Relaxed surfaces of Y4Ga2O9 (P21/c)

Miller indices refer to the conventional cell with roughly a = 7.5 Å, b = 10.6 Å, c = 11.3 Å, beta = 108.8°. A slab's termination, or an adsorbate's site, needn't be the most stable one. Unless it was free, the lattice is the bulk crystal's, which may come from another functional.

A (20-1) slab (16 Ga, 72 O and 32 Y atoms), relaxed in RPBE with the first 34 atoms held:
120
Lattice="10.7492 0 0 0 21.9352 0 0 0 23.4865" pbc="T T F"
O 8.252 0.254 10.218
O 2.649 19.174 10.206
O 8.1 2.761 11.408
O 2.497 21.681 11.396
O 2.743 3.006 11.529
O 7.873 5.997 11.515
Ga 1.809 12.169 11.575
Ga 7.22 15.087 11.574
Y 6.676 0.907 11.7
Y 1.345 4.836 11.731
O 2.721 6.737 11.747
Y 6.605 7.908 11.713
O 8.096 9.746 11.74
O 5.286 9.806 11.705
O 0.042 12.704 11.678
O 5.42 14.745 11.666
O 0.082 17.624 11.706
Y 1.109 19.752 11.701
O 0.046 1.738 11.821
O 5.417 3.779 11.808
O 10.661 6.677 11.781
Y 1.23 8.575 11.774
Y 6.72 11.648 11.756
Y 1.301 15.576 11.787
Y 6.484 18.667 11.786
O 5.456 20.795 11.781
Ga 1.846 1.397 11.912
Ga 7.183 4.315 11.911
O 2.498 10.487 11.972
O 8.118 13.477 11.958
O 2.726 13.722 12.079
O 7.872 16.737 12.091
O 2.878 16.229 13.268
O 8.023 19.244 13.281
O 1.74 10.673 7.469
O 2.956 13.952 7.906
O 2.755 17.604 7.865
Ga 1.734 12.46 7.959
O 0.191 13.494 8.014
Ga 1.916 1.197 8.067
O 2.913 2.74 8.131
O 0.374 6.531 8.071
Y 1.166 8.727 8.118
O 2.492 21.423 8.122
O 0.264 2.023 8.211
Y 1.212 4.427 8.291
Y 1.394 15.658 8.254
O 10.718 17.548 8.255
Y 1.362 19.241 8.304
O 2.879 5.152 9.481
O 2.817 8.452 9.463
Ga 3.626 17.592 9.538
O 8.07 8.116 9.551
O 8.484 11.49 9.649
Y 9.607 6.637 9.821
O 2.497 12.122 9.801
Y 9.521 13.434 9.753
O 8.045 15.168 9.808
O 0.007 20.374 9.764
O 10.671 8.969 9.871
Ga 8.856 9.745 9.949
Y 4.014 13.878 9.879
Y 9.354 17.02 9.914
Y 9.719 2.085 10.047
Y 4.223 3.172 9.977
O 10.614 4.325 9.957
O 0.097 15.317 10.012
Ga 8.966 20.54 10.01
Y 4.08 21.066 10.045
O 5.019 1.157 10.064
Ga 3.615 6.794 10.077
Y 3.931 10.397 10.094
O 5.293 12.1 10.126
O 2.864 15.913 10.066
O 5.231 18.156 10.106
O 5.369 7.034 10.226
O 8.121 18.975 10.169
O 10.743 9.449 13.261
O 2.746 19.443 13.318
O 8.239 0.571 13.42
O 10.668 4.384 13.36
Y 9.306 6.087 13.393
Ga 8.989 9.689 13.409
Y 4.345 14.399 13.44
O 10.394 15.326 13.422
Y 9.455 17.352 13.441
O 10.605 20.263 13.381
O 5.472 1.167 13.475
Ga 3.481 6.739 13.538
O 5.24 12.158 13.53
Y 9.598 13.311 13.509
Ga 3.591 17.878 13.477
Y 9.388 2.605 13.608
O 5.297 7.514 13.615
Y 3.98 21.398 13.572
O 2.67 1.315 13.679
Y 4.147 3.05 13.734
O 7.872 4.361 13.685
Y 4.232 9.846 13.666
O 5.382 18.045 13.722
O 3.11 4.993 13.838
O 2.695 8.368 13.935
Ga 9.001 20.826 13.948
O 8.192 8.031 14.024
O 8.253 11.331 14.006
Y 6.768 0.825 15.233
Y 6.586 12.057 15.196
Y 6.737 19.178 15.182
O 5.344 20.87 15.231
O 5.638 14.461 15.276
Y 6.54 7.756 15.368
O 5.749 9.953 15.415
O 8.287 13.743 15.355
Ga 7.29 15.287 15.419
O 7.867 16.996 15.364
O 5.566 2.989 15.473
Ga 7.109 4.023 15.528
O 8.331 2.531 15.581
O 8.13 20.814 15.622
O 7.115 5.811 16.017

A (20-1) slab with H added as an adsorbate (16 Ga, 1 H, 72 O and 32 Y atoms), relaxed in RPBE with the first 75 atoms held:
121
Lattice="10.7492 0 0 0 21.9352 0 0 0 23.4865" pbc="T T F"
O 1.74 10.673 6.219
O 2.755 17.604 6.615
Ga 1.734 12.46 6.709
O 2.956 13.952 6.656
Ga 1.916 1.197 6.817
O 0.374 6.531 6.821
O 0.191 13.494 6.764
O 2.913 2.74 6.881
Y 1.166 8.727 6.868
O 2.492 21.423 6.872
O 0.264 2.023 6.961
Y 1.212 4.427 7.041
Y 1.394 15.658 7.004
O 10.718 17.548 7.005
Y 1.362 19.241 7.054
O 2.879 5.152 8.231
O 2.817 8.452 8.213
O 8.07 8.116 8.301
Ga 3.626 17.592 8.288
O 8.484 11.49 8.399
Y 9.521 13.434 8.503
O 0.007 20.374 8.514
Y 9.607 6.637 8.571
O 10.671 8.969 8.621
O 2.497 12.122 8.551
Y 4.014 13.878 8.629
O 8.045 15.168 8.558
Y 4.223 3.172 8.727
O 10.614 4.325 8.707
Ga 8.856 9.745 8.699
Y 9.354 17.02 8.664
O 5.019 1.157 8.814
Y 9.719 2.085 8.797
Ga 3.615 6.794 8.827
Y 3.931 10.397 8.844
O 0.097 15.317 8.762
O 2.864 15.913 8.816
Ga 8.966 20.54 8.76
Y 4.08 21.066 8.795
O 5.293 12.1 8.876
O 5.231 18.156 8.856
O 8.121 18.975 8.919
O 8.252 0.254 8.968
O 5.369 7.034 8.976
O 2.649 19.174 8.956
O 2.497 21.681 10.146
O 8.1 2.761 10.158
O 2.743 3.006 10.279
O 7.873 5.997 10.265
Ga 1.809 12.169 10.325
Ga 7.22 15.087 10.324
Y 6.676 0.907 10.45
O 0.042 12.704 10.428
O 5.42 14.745 10.416
Y 1.345 4.836 10.481
O 2.721 6.737 10.497
O 10.661 6.677 10.531
Y 6.605 7.908 10.463
Y 1.23 8.575 10.524
O 8.096 9.746 10.49
O 5.286 9.806 10.455
Y 6.72 11.648 10.506
Y 1.301 15.576 10.537
O 0.082 17.624 10.456
Y 6.484 18.667 10.536
Y 1.109 19.752 10.451
O 5.456 20.795 10.531
O 0.046 1.738 10.571
O 5.417 3.779 10.558
Ga 1.846 1.397 10.662
Ga 7.183 4.315 10.661
O 2.498 10.487 10.722
O 8.118 13.477 10.708
O 2.726 13.722 10.829
O 7.872 16.737 10.841
O 10.724 9.342 12.039
O 10.634 4.359 12.111
Y 9.321 6.135 12.123
O 2.764 19.48 12.076
O 8.332 0.478 12.216
Ga 8.985 9.697 12.162
Y 4.359 14.38 12.208
O 10.407 15.357 12.167
O 2.956 16.209 12.165
Y 9.486 17.404 12.199
O 7.886 19.237 12.212
O 10.533 19.878 12.235
O 5.568 1.258 12.344
Y 9.353 2.607 12.314
Y 4.084 3.061 12.324
Ga 3.489 6.747 12.281
O 5.245 12.136 12.276
Y 9.602 13.341 12.264
Ga 3.573 17.89 12.308
Y 4.032 21.381 12.339
O 2.701 1.302 12.414
O 5.307 7.471 12.37
Y 4.225 9.881 12.41
O 7.85 4.39 12.458
O 5.368 18.086 12.504
O 3.086 4.987 12.581
O 2.711 8.369 12.697
O 8.167 8.023 12.762
O 8.27 11.334 12.759
Ga 9.021 20.7 12.777
Y 6.904 0.605 14.028
Y 6.598 12.075 13.954
O 5.66 14.384 14.047
Y 6.699 19.049 14.022
O 5.365 20.861 14.017
Y 6.527 7.812 14.117
O 8.319 13.725 14.123
O 5.748 9.944 14.154
Ga 7.299 15.257 14.209
O 7.847 16.983 14.182
O 8.127 2.526 14.342
O 5.329 3.454 14.338
Ga 7.173 4.142 14.285
O 8.162 20.754 14.473
H 4.838 4.082 14.896
O 7.112 5.863 14.885

A (20-1) slab with H added as an adsorbate (16 Ga, 1 H, 72 O and 32 Y atoms), relaxed in RPBE with the first 75 atoms held:
121
Lattice="10.7492 0 0 0 21.9352 0 0 0 23.4865" pbc="T T F"
O 1.74 10.673 6.219
O 2.755 17.604 6.615
Ga 1.734 12.46 6.709
O 2.956 13.952 6.656
Ga 1.916 1.197 6.817
O 0.374 6.531 6.821
O 0.191 13.494 6.764
O 2.913 2.74 6.881
Y 1.166 8.727 6.868
O 2.492 21.423 6.872
O 0.264 2.023 6.961
Y 1.212 4.427 7.041
Y 1.394 15.658 7.004
O 10.718 17.548 7.005
Y 1.362 19.241 7.054
O 2.879 5.152 8.231
O 2.817 8.452 8.213
O 8.07 8.116 8.301
Ga 3.626 17.592 8.288
O 8.484 11.49 8.399
Y 9.521 13.434 8.503
O 0.007 20.374 8.514
Y 9.607 6.637 8.571
O 10.671 8.969 8.621
O 2.497 12.122 8.551
Y 4.014 13.878 8.629
O 8.045 15.168 8.558
Y 4.223 3.172 8.727
O 10.614 4.325 8.707
Ga 8.856 9.745 8.699
Y 9.354 17.02 8.664
O 5.019 1.157 8.814
Y 9.719 2.085 8.797
Ga 3.615 6.794 8.827
Y 3.931 10.397 8.844
O 0.097 15.317 8.762
O 2.864 15.913 8.816
Ga 8.966 20.54 8.76
Y 4.08 21.066 8.795
O 5.293 12.1 8.876
O 5.231 18.156 8.856
O 8.121 18.975 8.919
O 8.252 0.254 8.968
O 5.369 7.034 8.976
O 2.649 19.174 8.956
O 2.497 21.681 10.146
O 8.1 2.761 10.158
O 2.743 3.006 10.279
O 7.873 5.997 10.265
Ga 1.809 12.169 10.325
Ga 7.22 15.087 10.324
Y 6.676 0.907 10.45
O 0.042 12.704 10.428
O 5.42 14.745 10.416
Y 1.345 4.836 10.481
O 2.721 6.737 10.497
O 10.661 6.677 10.531
Y 6.605 7.908 10.463
Y 1.23 8.575 10.524
O 8.096 9.746 10.49
O 5.286 9.806 10.455
Y 6.72 11.648 10.506
Y 1.301 15.576 10.537
O 0.082 17.624 10.456
Y 6.484 18.667 10.536
Y 1.109 19.752 10.451
O 5.456 20.795 10.531
O 0.046 1.738 10.571
O 5.417 3.779 10.558
Ga 1.846 1.397 10.662
Ga 7.183 4.315 10.661
O 2.498 10.487 10.722
O 8.118 13.477 10.708
O 2.726 13.722 10.829
O 7.872 16.737 10.841
O 10.729 9.367 12.033
O 10.662 4.381 12.111
Y 9.31 6.122 12.125
O 2.708 19.431 12.105
O 10.546 20.407 12.056
O 5.426 1.148 12.211
Y 9.439 2.597 12.233
Ga 8.987 9.695 12.159
Y 4.36 14.367 12.211
O 10.398 15.333 12.165
O 2.972 16.197 12.169
Y 9.43 17.309 12.213
O 7.958 19.271 12.217
O 8.197 0.655 12.27
Ga 3.491 6.746 12.284
O 5.247 12.138 12.272
Y 9.595 13.308 12.266
Ga 3.588 17.878 12.317
Y 3.942 21.374 12.299
O 2.648 1.322 12.435
Y 4.128 3.042 12.436
O 5.308 7.495 12.365
Y 4.217 9.885 12.405
O 7.875 4.303 12.473
O 5.378 18.136 12.505
O 3.139 4.989 12.605
O 2.706 8.37 12.684
O 8.175 8.02 12.759
O 8.264 11.33 12.758
Ga 8.966 20.857 12.774
Y 6.638 0.744 13.991
Y 6.592 12.083 13.958
Y 6.716 19.143 14.008
O 5.302 20.913 14.009
Y 6.52 7.834 14.11
O 8.314 13.73 14.116
O 5.652 14.382 14.056
O 7.867 16.999 14.133
O 5.665 2.945 14.205
O 5.739 9.957 14.155
Ga 7.291 15.268 14.209
Ga 7.029 4.162 14.257
O 8.08 20.886 14.447
O 8.486 2.698 14.536
O 7.088 5.875 14.841
H 9.004 2.724 15.355

A (20-1) slab (16 Ga, 72 O and 32 Y atoms), relaxed in RPBE with the first 75 atoms held:
120
Lattice="10.7492 0 0 0 21.9352 0 0 0 23.4865" pbc="T T F"
O 1.74 10.673 6.219
O 2.755 17.604 6.615
Ga 1.734 12.46 6.709
O 2.956 13.952 6.656
Ga 1.916 1.197 6.817
O 0.374 6.531 6.821
O 0.191 13.494 6.764
O 2.913 2.74 6.881
Y 1.166 8.727 6.868
O 2.492 21.423 6.872
O 0.264 2.023 6.961
Y 1.212 4.427 7.041
Y 1.394 15.658 7.004
O 10.718 17.548 7.005
Y 1.362 19.241 7.054
O 2.879 5.152 8.231
O 2.817 8.452 8.213
O 8.07 8.116 8.301
Ga 3.626 17.592 8.288
O 8.484 11.49 8.399
Y 9.521 13.434 8.503
O 0.007 20.374 8.514
Y 9.607 6.637 8.571
O 10.671 8.969 8.621
O 2.497 12.122 8.551
Y 4.014 13.878 8.629
O 8.045 15.168 8.558
Y 4.223 3.172 8.727
O 10.614 4.325 8.707
Ga 8.856 9.745 8.699
Y 9.354 17.02 8.664
O 5.019 1.157 8.814
Y 9.719 2.085 8.797
Ga 3.615 6.794 8.827
Y 3.931 10.397 8.844
O 0.097 15.317 8.762
O 2.864 15.913 8.816
Ga 8.966 20.54 8.76
Y 4.08 21.066 8.795
O 5.293 12.1 8.876
O 5.231 18.156 8.856
O 8.121 18.975 8.919
O 8.252 0.254 8.968
O 5.369 7.034 8.976
O 2.649 19.174 8.956
O 2.497 21.681 10.146
O 8.1 2.761 10.158
O 2.743 3.006 10.279
O 7.873 5.997 10.265
Ga 1.809 12.169 10.325
Ga 7.22 15.087 10.324
Y 6.676 0.907 10.45
O 0.042 12.704 10.428
O 5.42 14.745 10.416
Y 1.345 4.836 10.481
O 2.721 6.737 10.497
O 10.661 6.677 10.531
Y 6.605 7.908 10.463
Y 1.23 8.575 10.524
O 8.096 9.746 10.49
O 5.286 9.806 10.455
Y 6.72 11.648 10.506
Y 1.301 15.576 10.537
O 0.082 17.624 10.456
Y 6.484 18.667 10.536
Y 1.109 19.752 10.451
O 5.456 20.795 10.531
O 0.046 1.738 10.571
O 5.417 3.779 10.558
Ga 1.846 1.397 10.662
Ga 7.183 4.315 10.661
O 2.498 10.487 10.722
O 8.118 13.477 10.708
O 2.726 13.722 10.829
O 7.872 16.737 10.841
O 10.743 9.429 12.014
O 10.665 4.379 12.109
Y 9.307 6.09 12.143
O 2.722 19.445 12.072
O 8.264 0.539 12.187
O 5.481 1.167 12.224
Ga 8.992 9.693 12.159
Y 4.362 14.384 12.208
O 10.398 15.363 12.166
O 2.963 16.201 12.162
Y 9.46 17.437 12.203
O 7.873 19.258 12.214
O 10.472 19.989 12.164
Ga 3.483 6.74 12.287
O 5.25 12.141 12.281
Y 9.602 13.346 12.262
Ga 3.58 17.887 12.295
Y 3.992 21.393 12.33
O 2.667 1.303 12.427
Y 9.38 2.606 12.363
O 7.87 4.364 12.435
O 5.3 7.509 12.362
Y 4.24 9.849 12.42
Y 4.146 3.048 12.485
O 5.363 18.1 12.504
O 3.116 4.992 12.587
O 2.701 8.369 12.688
O 8.191 8.03 12.769
O 8.269 11.337 12.755
Ga 8.957 20.785 12.778
Y 6.604 12.056 13.949
Y 6.76 0.828 14.005
O 5.668 14.418 14.037
Y 6.67 19.176 14.032
O 5.305 20.907 14.023
Y 6.542 7.757 14.117
O 8.315 13.738 14.117
O 5.56 2.993 14.225
O 5.756 9.947 14.167
Ga 7.309 15.277 14.196
O 7.851 16.992 14.162
O 8.328 2.539 14.333
Ga 7.105 4.027 14.278
O 8.095 20.843 14.456
O 7.115 5.811 14.771

A (001) slab with H added as an adsorbate (8 Ga, 1 H, 36 O and 16 Y atoms), relaxed in RPBE with the first 43 atoms held:
61
Lattice="7.4923 0 0 0 10.7492 0 0 0 26.284" pbc="T T F"
O 4.815 2.715 6.42
O 1.025 2.765 6.713
Y 2.971 3.851 6.819
Y 6.62 3.937 6.942
O 4.78 5.498 6.973
O 0.966 5.475 7.156
O 2.864 7.925 7.627
Ga 4.441 7.013 7.845
Ga 1.344 6.964 8.04
O 6.704 0.083 8.163
O 2.891 0.189 8.152
Y 4.811 1.29 8.215
Y 1.033 1.319 8.428
O 3.278 3.03 8.751
O 6.309 2.984 8.849
O 5.066 7.871 9.306
O 0.866 7.882 9.529
Y 2.935 9.438 9.718
Y 6.64 9.49 9.905
O 4.785 0.044 10.391
O 1.067 2.744 10.358
Ga 2.743 3.635 10.412
O 1.089 10.604 10.442
Ga 6.87 3.592 10.524
O 2.857 5.461 10.68
O 6.757 5.407 10.778
Y 4.851 6.509 11.409
Y 1.035 6.642 11.58
O 3.171 8.051 11.67
O 6.403 8.083 11.827
O 3.242 2.708 11.957
O 6.474 2.676 12.114
Y 1.119 1.267 12.204
Y 4.794 1.135 12.375
O 2.888 0.033 13.006
O 6.788 0.086 13.104
O 1.064 5.23 13.343
Ga 2.775 8.966 13.26
O 4.861 5.418 13.393
O 1.086 8.119 13.426
Ga 6.902 9.01 13.372
Y 3.005 4.115 13.879
Y 6.711 4.064 14.066
O 1.224 2.551 14.253
O 4.695 2.612 14.422
O 6.407 8.29 15.018
O 3.284 8.374 14.959
Y 1.21 6.857 15.371
O 2.926 5.541 15.627
Y 4.746 6.773 15.633
Ga 0.763 1.789 15.87
O 6.778 5.555 15.914
Ga 4.972 2.017 16.208
O 6.769 2.825 16.259
O 1.094 0.189 16.608
O 4.938 0.183 16.637
H 6.843 4.817 16.558
Y 3.049 9.524 16.812
Y 6.661 9.388 16.874
O 1.155 8.265 17.034
O 4.797 8.205 17.333

A (001) slab with H added as an adsorbate (8 Ga, 1 H, 36 O and 16 Y atoms, net moment 1 μB), relaxed in RPBE with the first 43 atoms held:
61
Lattice="7.4923 0 0 0 10.7492 0 0 0 26.284" pbc="T T F"
O 4.815 2.715 6.42
O 1.025 2.765 6.713
Y 2.971 3.851 6.819
Y 6.62 3.937 6.942
O 4.78 5.498 6.973
O 0.966 5.475 7.156
O 2.864 7.925 7.627
Ga 4.441 7.013 7.845
Ga 1.344 6.964 8.04
O 6.704 0.083 8.163
O 2.891 0.189 8.152
Y 4.811 1.29 8.215
Y 1.033 1.319 8.428
O 3.278 3.03 8.751
O 6.309 2.984 8.849
O 5.066 7.871 9.306
O 0.866 7.882 9.529
Y 2.935 9.438 9.718
Y 6.64 9.49 9.905
O 4.785 0.044 10.391
O 1.067 2.744 10.358
Ga 2.743 3.635 10.412
O 1.089 10.604 10.442
Ga 6.87 3.592 10.524
O 2.857 5.461 10.68
O 6.757 5.407 10.778
Y 4.851 6.509 11.409
Y 1.035 6.642 11.58
O 3.171 8.051 11.67
O 6.403 8.083 11.827
O 3.242 2.708 11.957
O 6.474 2.676 12.114
Y 1.119 1.267 12.204
Y 4.794 1.135 12.375
O 2.888 0.033 13.006
O 6.788 0.086 13.104
O 1.064 5.23 13.343
Ga 2.775 8.966 13.26
O 4.861 5.418 13.393
O 1.086 8.119 13.426
Ga 6.902 9.01 13.372
Y 3.005 4.115 13.879
Y 6.711 4.064 14.066
O 1.229 2.545 14.251
O 4.689 2.613 14.419
O 6.408 8.285 15.016
O 3.289 8.372 14.955
Y 1.208 6.86 15.374
O 2.923 5.541 15.626
Y 4.744 6.768 15.63
Ga 0.706 1.75 15.821
O 6.778 5.554 15.916
Ga 4.937 2.041 16.232
O 6.764 2.823 16.229
O 1.094 0.196 16.603
O 4.953 0.178 16.615
H 6.842 4.817 16.561
Y 3.059 9.528 16.804
Y 6.65 9.388 16.873
O 1.16 8.273 17.029
O 4.794 8.203 17.332

A (001) slab with H added as an adsorbate (8 Ga, 1 H, 36 O and 16 Y atoms), relaxed in RPBE with the first 43 atoms held:
61
Lattice="7.4923 0 0 0 10.7492 0 0 0 26.284" pbc="T T F"
O 4.815 2.715 6.42
O 1.025 2.765 6.713
Y 2.971 3.851 6.819
Y 6.62 3.937 6.942
O 4.78 5.498 6.973
O 0.966 5.475 7.156
O 2.864 7.925 7.627
Ga 4.441 7.013 7.845
Ga 1.344 6.964 8.04
O 6.704 0.083 8.163
O 2.891 0.189 8.152
Y 4.811 1.29 8.215
Y 1.033 1.319 8.428
O 3.278 3.03 8.751
O 6.309 2.984 8.849
O 5.066 7.871 9.306
O 0.866 7.882 9.529
Y 2.935 9.438 9.718
Y 6.64 9.49 9.905
O 4.785 0.044 10.391
O 1.067 2.744 10.358
Ga 2.743 3.635 10.412
O 1.089 10.604 10.442
Ga 6.87 3.592 10.524
O 2.857 5.461 10.68
O 6.757 5.407 10.778
Y 4.851 6.509 11.409
Y 1.035 6.642 11.58
O 3.171 8.051 11.67
O 6.403 8.083 11.827
O 3.242 2.708 11.957
O 6.474 2.676 12.114
Y 1.119 1.267 12.204
Y 4.794 1.135 12.375
O 2.888 0.033 13.006
O 6.788 0.086 13.104
O 1.064 5.23 13.343
Ga 2.775 8.966 13.26
O 4.861 5.418 13.393
O 1.086 8.119 13.426
Ga 6.902 9.01 13.372
Y 3.005 4.115 13.879
Y 6.711 4.064 14.066
O 1.28 2.546 14.245
O 4.615 2.6 14.423
O 3.329 8.301 14.924
O 6.458 8.384 15.061
Y 1.001 6.866 15.365
O 6.764 5.63 15.649
Y 4.934 6.785 15.618
Ga 0.771 1.722 15.815
O 2.917 5.432 15.866
Ga 4.964 1.976 16.188
O 6.749 2.686 16.164
O 1.131 0.142 16.592
O 4.901 0.157 16.666
H 2.868 4.904 16.683
Y 3.064 9.447 16.781
Y 6.683 9.434 16.943
O 1.141 8.233 17.057
O 4.851 8.179 17.34

A (001) slab with H added as an adsorbate (8 Ga, 1 H, 36 O and 16 Y atoms, net moment 1 μB), relaxed in RPBE with the first 43 atoms held:
61
Lattice="7.4923 0 0 0 10.7492 0 0 0 26.284" pbc="T T F"
O 4.815 2.715 6.42
O 1.025 2.765 6.713
Y 2.971 3.851 6.819
Y 6.62 3.937 6.942
O 4.78 5.498 6.973
O 0.966 5.475 7.156
O 2.864 7.925 7.627
Ga 4.441 7.013 7.845
Ga 1.344 6.964 8.04
O 6.704 0.083 8.163
O 2.891 0.189 8.152
Y 4.811 1.29 8.215
Y 1.033 1.319 8.428
O 3.278 3.03 8.751
O 6.309 2.984 8.849
O 5.066 7.871 9.306
O 0.866 7.882 9.529
Y 2.935 9.438 9.718
Y 6.64 9.49 9.905
O 4.785 0.044 10.391
O 1.067 2.744 10.358
Ga 2.743 3.635 10.412
O 1.089 10.604 10.442
Ga 6.87 3.592 10.524
O 2.857 5.461 10.68
O 6.757 5.407 10.778
Y 4.851 6.509 11.409
Y 1.035 6.642 11.58
O 3.171 8.051 11.67
O 6.403 8.083 11.827
O 3.242 2.708 11.957
O 6.474 2.676 12.114
Y 1.119 1.267 12.204
Y 4.794 1.135 12.375
O 2.888 0.033 13.006
O 6.788 0.086 13.104
O 1.064 5.23 13.343
Ga 2.775 8.966 13.26
O 4.861 5.418 13.393
O 1.086 8.119 13.426
Ga 6.902 9.01 13.372
Y 3.005 4.115 13.879
Y 6.711 4.064 14.066
O 1.287 2.541 14.242
O 4.605 2.603 14.421
O 3.336 8.305 14.92
O 6.459 8.382 15.06
Y 1.001 6.87 15.37
Y 4.935 6.782 15.614
O 6.766 5.631 15.652
Ga 0.717 1.681 15.76
O 2.915 5.433 15.867
O 6.74 2.682 16.126
Ga 4.929 2.005 16.213
O 1.131 0.152 16.584
O 4.916 0.156 16.65
H 2.881 4.91 16.688
Y 3.079 9.455 16.774
Y 6.674 9.435 16.944
O 1.146 8.242 17.054
O 4.849 8.178 17.338

A (001) slab (8 Ga, 36 O and 16 Y atoms), relaxed in RPBE with the first 43 atoms held:
60
Lattice="7.4923 0 0 0 10.7492 0 0 0 26.284" pbc="T T F"
O 4.815 2.715 6.42
O 1.025 2.765 6.713
Y 2.971 3.851 6.819
Y 6.62 3.937 6.942
O 4.78 5.498 6.973
O 0.966 5.475 7.156
O 2.864 7.925 7.627
Ga 4.441 7.013 7.845
Ga 1.344 6.964 8.04
O 6.704 0.083 8.163
O 2.891 0.189 8.152
Y 4.811 1.29 8.215
Y 1.033 1.319 8.428
O 3.278 3.03 8.751
O 6.309 2.984 8.849
O 5.066 7.871 9.306
O 0.866 7.882 9.529
Y 2.935 9.438 9.718
Y 6.64 9.49 9.905
O 4.785 0.044 10.391
O 1.067 2.744 10.358
Ga 2.743 3.635 10.412
O 1.089 10.604 10.442
Ga 6.87 3.592 10.524
O 2.857 5.461 10.68
O 6.757 5.407 10.778
Y 4.851 6.509 11.409
Y 1.035 6.642 11.58
O 3.171 8.051 11.67
O 6.403 8.083 11.827
O 3.242 2.708 11.957
O 6.474 2.676 12.114
Y 1.119 1.267 12.204
Y 4.794 1.135 12.375
O 2.888 0.033 13.006
O 6.788 0.086 13.104
O 1.064 5.23 13.343
Ga 2.775 8.966 13.26
O 4.861 5.418 13.393
O 1.086 8.119 13.426
Ga 6.902 9.01 13.372
Y 3.005 4.115 13.879
Y 6.711 4.064 14.066
O 1.288 2.507 14.256
O 4.588 2.498 14.479
O 3.343 8.357 14.932
O 6.371 8.398 15.034
Y 1.119 6.69 15.356
O 2.941 5.454 15.622
O 6.755 5.559 15.634
Y 4.836 6.662 15.573
Ga 0.808 1.586 15.743
Ga 5.21 1.636 15.94
O 6.786 2.55 16.165
O 1.187 0.091 16.617
O 4.871 0.118 16.806
Y 3.032 9.304 16.842
Y 6.682 9.22 16.968
O 1.133 8.135 17.076
O 4.832 8.087 17.366
